Relaxed structures: F-43m BeS(110) on Pnma Sr2Si(100)

6 cells of BeS(110) on 2 of Sr2Si(100), with [001] along [001]; the film is strained by −0.8% and −1.7% in the plane and +0.9% along its normal. The learned potential PET-MAD placed the film on the substrate, for up to three pairs of terminations. DFT then relaxed up to 6 Å on each side of the interface, with the rest of the substrate held and the rest of the film rigid, and the same atoms of each slab alone.

The interface (66 Be, 66 S, 24 Si and 48 Sr atoms), relaxed in r2SCAN+rVV10:
204
Lattice="0 9.5599 0 -10.2409 0 0 0 0 57.6" pbc="T T F"
Sr -8.96 7.679 7.153
Sr -3.839 7.679 7.153
Sr -8.963 3.753 7.645
Sr -3.842 3.753 7.645
Si -6.396 5.834 8.415
Si -1.276 5.834 8.415
Si -8.959 0.947 8.838
Si -3.839 0.947 8.838
Sr -6.398 8.96 9.495
Sr -1.278 8.96 9.495
Sr -6.395 3.102 10.477
Sr -1.274 3.102 10.477
Sr -8.954 6.441 10.82
Sr -3.834 6.441 10.82
Sr -8.962 0.728 11.99
Sr -3.841 0.728 11.99
Si -6.4 8.579 12.698
Si -1.28 8.579 12.698
Si -8.961 3.799 12.755
Si -3.84 3.799 12.755
Sr -6.4 5.524 13.52
Sr -1.28 5.524 13.52
Sr -6.4 1.676 14.595
Sr -1.28 1.676 14.595
Sr -8.961 7.883 14.904
Sr -3.84 7.883 14.904
Sr -8.961 4.036 15.979
Sr -3.84 4.036 15.979
Si -6.4 5.761 16.744
Si -1.28 5.761 16.744
Si -8.961 0.981 16.8
Si -3.84 0.981 16.8
Sr -6.4 8.816 17.565
Sr -1.28 8.816 17.565
Sr -6.4 3.103 18.64
Sr -1.28 3.103 18.64
Sr -8.961 6.456 18.95
Sr -3.84 6.456 18.95
Sr -8.961 0.744 20.024
Sr -3.84 0.744 20.024
Si -8.961 3.799 20.846
Si -3.84 3.799 20.846
Si -6.4 8.579 20.789
Si -1.28 8.579 20.789
Sr -6.4 5.524 21.611
Sr -1.28 5.524 21.611
Sr -6.4 1.676 22.685
Sr -1.28 1.676 22.685
Sr -8.961 7.883 22.995
Sr -3.84 7.883 22.995
Sr -8.961 4.036 24.07
Sr -3.84 4.036 24.07
Si -6.4 5.761 24.834
Si -1.28 5.761 24.834
Si -8.961 0.981 24.891
Si -3.84 0.981 24.891
Sr -6.396 8.803 25.641
Sr -1.326 8.82 25.633
Sr -6.515 3.129 26.771
Sr -1.207 3.135 26.783
Sr -9.101 6.456 27.094
Sr -3.875 6.507 27.377
Sr -9.002 0.584 28.107
Sr -3.869 0.705 28.196
Si -1.333 8.602 28.762
Si -6.403 8.713 28.756
Si -9.062 3.722 29.092
Si -4.028 3.83 29.585
Sr -6.789 5.932 29.994
Sr -1.187 5.862 30.253
Sr -6.561 1.982 30.493
Sr -1.223 1.783 30.628
Be -4.308 4.495 31.7
S -6.193 5.226 32.755
S -2.763 5.383 32.798
S -9.692 0.469 32.852
S -2.855 0.469 32.867
S -9.672 5.325 32.86
S -6.273 0.455 32.966
Be -7.949 4.28 33.111
Be -7.989 9.035 33.287
Be -4.551 9.038 33.268
Be -1.161 9.022 33.275
Be -1.132 4.392 33.375
Be -9.672 1.649 34.626
S -7.969 2.856 34.616
S -4.555 2.857 34.618
Be -6.231 6.327 34.567
Be -2.87 6.386 34.63
Be -6.206 1.687 34.69
Be -2.933 1.657 34.653
S -1.159 2.828 34.659
Be -9.687 6.409 34.658
S -7.959 7.568 34.671
S -4.564 7.585 34.669
S -1.153 7.601 34.705
Be -4.564 3.963 36.34
S -9.676 0.45 36.375
S -6.278 0.441 36.402
S -2.855 0.438 36.392
Be -7.97 4.021 36.391
Be -1.16 4.024 36.418
S -9.686 5.216 36.393
S -6.264 5.213 36.369
S -2.864 5.214 36.384
Be -7.968 8.794 36.412
Be -4.569 8.804 36.418
Be -1.152 8.813 36.426
Be -9.684 1.62 38.122
Be -6.271 1.62 38.122
Be -2.857 1.62 38.122
S -7.977 2.824 38.122
S -4.564 2.824 38.122
S -1.15 2.824 38.122
Be -9.684 6.4 38.122
Be -6.271 6.4 38.122
Be -2.857 6.4 38.122
S -7.977 7.604 38.122
S -4.564 7.604 38.122
S -1.15 7.604 38.122
S -9.684 0.434 39.856
S -6.271 0.434 39.856
S -2.857 0.434 39.856
Be -7.977 4.01 39.856
Be -4.564 4.01 39.856
Be -1.15 4.01 39.856
S -9.684 5.214 39.856
S -6.271 5.214 39.856
S -2.857 5.214 39.856
Be -7.977 8.79 39.856
Be -4.564 8.79 39.856
Be -1.15 8.79 39.856
Be -9.684 1.62 41.591
Be -6.271 1.62 41.591
Be -2.857 1.62 41.591
S -7.977 2.824 41.591
S -4.564 2.824 41.591
S -1.15 2.824 41.591
Be -9.684 6.4 41.591
Be -6.271 6.4 41.591
Be -2.857 6.4 41.591
S -7.977 7.604 41.591
S -4.564 7.604 41.591
S -1.15 7.604 41.591
S -9.684 0.434 43.326
S -6.271 0.434 43.326
S -2.857 0.434 43.326
Be -7.977 4.01 43.326
Be -4.564 4.01 43.326
Be -1.15 4.01 43.326
S -9.684 5.214 43.326
S -6.271 5.214 43.326
S -2.857 5.214 43.326
Be -7.977 8.79 43.326
Be -4.564 8.79 43.326
Be -1.15 8.79 43.326
Be -9.684 1.62 45.061
Be -6.271 1.62 45.061
Be -2.857 1.62 45.061
S -7.977 2.824 45.061
S -4.564 2.824 45.061
S -1.15 2.824 45.061
Be -9.684 6.4 45.061
Be -6.271 6.4 45.061
Be -2.857 6.4 45.061
S -7.977 7.604 45.061
S -4.564 7.604 45.061
S -1.15 7.604 45.061
S -9.684 0.441 46.799
S -6.27 0.441 46.799
S -2.856 0.441 46.799
Be -7.977 4.014 46.765
Be -4.563 4.014 46.765
Be -1.149 4.014 46.765
S -9.684 5.221 46.799
S -6.27 5.221 46.799
S -2.856 5.221 46.799
Be -7.977 8.794 46.765
Be -4.563 8.794 46.765
Be -1.149 8.794 46.765
S -7.976 2.821 48.502
S -4.562 2.821 48.502
S -1.149 2.821 48.502
S -7.976 7.601 48.502
S -4.562 7.601 48.502
S -1.149 7.601 48.502
Be -9.682 1.617 48.569
Be -6.269 1.617 48.569
Be -2.855 1.617 48.569
Be -9.682 6.397 48.569
Be -6.269 6.397 48.569
Be -2.855 6.397 48.569
Be -7.98 4.348 49.846
Be -4.566 4.348 49.846
Be -1.152 4.348 49.846
Be -7.98 9.128 49.846
Be -4.566 9.128 49.846
Be -1.152 9.128 49.846
S -9.687 0.502 50.345
S -6.273 0.502 50.345
S -2.859 0.502 50.345
S -9.687 5.282 50.345
S -6.273 5.282 50.345
S -2.859 5.282 50.345

The strained slab of F-43m BeS(110) alone (66 Be and 66 S atoms), relaxed in r2SCAN+rVV10:
132
Lattice="0 9.5599 0 -10.2409 0 0 0 0 30.72" pbc="T T F"
S -9.758 0.58 6.597
S -6.344 0.58 6.597
S -2.931 0.58 6.598
S -9.758 5.36 6.598
S -6.344 5.36 6.597
S -2.931 5.359 6.597
Be -8.051 4.414 7.074
Be -4.638 4.413 7.074
Be -1.224 4.414 7.074
Be -8.051 9.194 7.074
Be -4.638 9.193 7.074
Be -1.224 9.194 7.074
Be -9.758 1.7 8.368
Be -6.344 1.7 8.368
Be -2.93 1.7 8.368
S -8.051 2.906 8.441
S -4.637 2.906 8.44
S -1.224 2.907 8.441
Be -9.758 6.479 8.368
Be -6.345 6.48 8.368
Be -2.931 6.48 8.368
S -8.051 7.687 8.44
S -4.638 7.686 8.441
S -1.224 7.686 8.441
S -9.758 0.527 10.152
S -6.345 0.527 10.152
S -2.93 0.527 10.152
Be -8.051 4.099 10.18
Be -4.637 4.099 10.18
Be -1.224 4.099 10.18
S -9.758 5.307 10.152
S -6.344 5.307 10.152
S -2.931 5.308 10.152
Be -8.051 8.879 10.18
Be -4.638 8.879 10.18
Be -1.224 8.879 10.18
Be -9.758 1.703 11.891
Be -6.344 1.703 11.891
Be -2.931 1.703 11.891
S -8.051 2.906 11.891
S -4.637 2.906 11.891
S -1.224 2.906 11.891
Be -9.758 6.483 11.891
Be -6.344 6.483 11.891
Be -2.931 6.483 11.891
S -8.051 7.686 11.891
S -4.637 7.686 11.891
S -1.224 7.686 11.891
S -9.758 0.516 13.626
S -6.344 0.516 13.626
S -2.93 0.516 13.626
Be -8.051 4.093 13.626
Be -4.637 4.093 13.626
Be -1.224 4.093 13.626
S -9.758 5.296 13.626
S -6.344 5.296 13.626
S -2.93 5.296 13.626
Be -8.051 8.873 13.626
Be -4.637 8.873 13.626
Be -1.224 8.873 13.626
Be -9.758 1.703 15.361
Be -6.344 1.703 15.361
Be -2.931 1.703 15.361
S -8.051 2.906 15.361
S -4.637 2.906 15.361
S -1.224 2.906 15.361
Be -9.758 6.483 15.361
Be -6.344 6.483 15.361
Be -2.931 6.483 15.361
S -8.051 7.686 15.361
S -4.637 7.686 15.361
S -1.224 7.686 15.361
S -9.758 0.516 17.095
S -6.344 0.516 17.095
S -2.93 0.516 17.095
Be -8.051 4.093 17.095
Be -4.637 4.093 17.095
Be -1.224 4.093 17.095
S -9.758 5.296 17.095
S -6.344 5.296 17.095
S -2.93 5.296 17.095
Be -8.051 8.873 17.095
Be -4.637 8.873 17.095
Be -1.224 8.873 17.095
Be -9.758 1.703 18.83
Be -6.344 1.703 18.83
Be -2.931 1.703 18.83
S -8.051 2.906 18.83
S -4.637 2.906 18.83
S -1.224 2.906 18.83
Be -9.758 6.483 18.83
Be -6.344 6.483 18.83
Be -2.931 6.483 18.83
S -8.051 7.686 18.83
S -4.637 7.686 18.83
S -1.224 7.686 18.83
Be -8.05 4.097 20.534
Be -4.637 4.097 20.534
Be -1.223 4.097 20.534
Be -8.05 8.877 20.534
Be -4.637 8.877 20.534
Be -1.223 8.877 20.534
S -9.757 0.524 20.569
S -6.344 0.524 20.569
S -2.93 0.524 20.569
S -9.757 5.304 20.569
S -6.344 5.304 20.569
S -2.93 5.304 20.569
Be -9.756 1.7 22.338
Be -6.343 1.7 22.338
Be -2.929 1.7 22.338
S -8.05 2.904 22.272
S -4.636 2.904 22.272
S -1.223 2.904 22.272
Be -9.756 6.48 22.338
Be -6.343 6.48 22.338
Be -2.929 6.48 22.338
S -8.05 7.684 22.272
S -4.636 7.684 22.272
S -1.223 7.684 22.272
Be -8.053 4.431 23.615
Be -4.64 4.431 23.615
Be -1.226 4.431 23.615
Be -8.053 9.211 23.615
Be -4.64 9.211 23.615
Be -1.226 9.211 23.615
S -9.76 0.585 24.114
S -6.347 0.585 24.114
S -2.933 0.585 24.114
S -9.76 5.365 24.114
S -6.347 5.365 24.114
S -2.933 5.365 24.114
